Relaxed structures: P21/c La2Si2O7(011) on Fm-3m MgS(100)

1 cell of La2Si2O7(011) on 6 of MgS(100), with [100] along [001]; the film is strained by −1.5% and −4.5% in the plane and +2.4% along its normal. The learned potential PET-MAD placed the film on the substrate, for up to three pairs of terminations. DFT then relaxed up to 6 Å on each side of the interface, with the rest of the substrate held and the rest of the film rigid, and the same atoms of each slab alone.

The strained slab of P21/c La2Si2O7(011) alone (24 La, 84 O and 24 Si atoms), relaxed in r2SCAN+rVV10:
132
Lattice="3.6629 3.6629 0 -10.9889 10.9889 0 0 0 35.84" pbc="T T F"
La -1.343 5.918 6.979
La -8.175 12.86 7.245
O -1.488 8.158 7.257
O -3.51 6.524 7.408
O -9.705 10.811 7.458
O -1.833 3.802 7.596
O -6.708 11.565 8.003
Si -4.433 5.515 8.285
La -3.949 8.8 8.351
O 2.642 3.859 8.514
O 0.916 2.055 8.6
O 0.058 5.854 8.715
Si -10.446 11.488 8.731
Si -2.578 3.437 9.001
O -5.588 6.342 9.024
O -6.164 9.169 9.016
Si -6.056 10.768 9.239
O -3.483 4.756 9.377
O -4.46 10.973 9.353
La 0.783 3.908 10.044
O -1.624 3.069 10.241
O -10.031 11.019 10.27
O -3.957 8.295 10.516
O -6.781 11.27 10.621
La -6.435 7.562 10.992
O -1.983 6.939 11.571
Si 0.368 0.611 11.679
O 2.419 4.168 11.742
O 0.668 2.195 11.906
O -0.063 5.125 11.941
Si -3.228 7.937 11.903
Si -6.342 11.006 12.15
O -4.813 11.393 12.544
Si -1.166 6.053 12.637
O -2.714 9.282 12.637
O -6.445 9.427 12.559
La -1.689 2.805 12.698
O -4.361 7.306 12.863
O -10.192 10.862 13.05
O -7.357 11.726 13.163
O -2.099 5.101 13.53
O -0.356 6.942 13.728
La 2.225 2.559 13.862
La -8.533 9.687 14.085
La -4.644 9.419 14.3
La -4.412 5.553 14.523
O 1.832 4.829 14.659
O -0.089 3.008 14.85
O -5.827 7.371 15.218
O -2.988 8.238 15.334
O -8.817 11.797 15.523
La -0.501 5.301 15.691
Si -1.02 2.048 15.772
O -4.702 11.375 15.84
O -6.805 13.499 15.752
O -6.706 9.659 15.872
Si -6.837 8.079 16.248
O -2.854 5.886 16.417
Si -9.922 11.158 16.51
O -2.144 2.872 16.562
Si -2.566 7.458 16.673
O -0.969 7.639 16.743
O -0.162 1.18 16.83
La -6.789 11.602 17.352
O -6.491 7.771 17.803
O -9.144 10.783 17.865
O -0.642 4.964 17.977
O -3.296 7.968 18.036
La -2.995 4.146 18.487
O 1.37 3.584 19.012
O -5.153 11.778 19.1
Si -7.217 8.288 19.165
Si 0.138 4.59 19.331
O -7.639 12.879 19.27
O -6.923 9.859 19.417
Si -2.947 7.667 19.591
O -3.071 6.086 19.968
O -1.419 8.038 19.999
Si 2.225 2.708 20.067
O 0.683 5.914 20.085
La -9.284 10.439 20.153
O -0.967 3.951 20.318
O -6.798 7.507 20.505
O -3.963 8.37 20.618
O 1.295 1.746 20.985
O 3.038 3.586 21.183
La -5.37 10.193 21.317
La -5.139 6.331 21.54
La -1.25 6.064 21.755
La -1.018 2.198 21.977
O -5.763 12.463 22.114
O -7.684 10.642 22.305
O -2.433 4.016 22.673
O 0.406 4.883 22.789
O -5.423 8.442 22.979
La -8.096 12.935 23.146
Si -8.614 9.682 23.227
O -3.411 10.144 23.207
O -3.312 6.304 23.327
O -1.308 8.02 23.295
Si -3.44 4.724 23.699
O 0.545 2.558 23.914
O -9.713 10.607 23.921
Si -6.544 7.809 23.954
O 2.442 4.265 24.107
Si 0.834 4.141 24.157
O -7.784 8.809 24.28
La -3.339 8.174 24.872
O -3.009 4.429 25.217
O -5.822 7.451 25.344
O 0.219 4.696 25.559
O -8.162 12.674 25.576
La 0.419 0.865 25.819
O -6.216 11.046 26.362
O -1.657 8.429 26.489
Si -3.72 4.955 26.594
O -3.599 6.553 26.805
O -4.176 9.407 26.817
Si -7.186 12.297 26.792
Si 0.653 4.274 27.106
O -9.877 9.909 27.131
O 0.361 2.7 27.266
O 2.197 4.667 27.309
La -5.819 6.926 27.512
Si -5.362 10.24 27.5
O -3.073 4.135 27.812
O -7.906 11.859 28.184
O -6.351 9.223 28.284
O -0.147 4.903 28.366
La -1.569 2.937 28.638
O -4.692 11.236 28.586
La -8.478 9.808 28.878
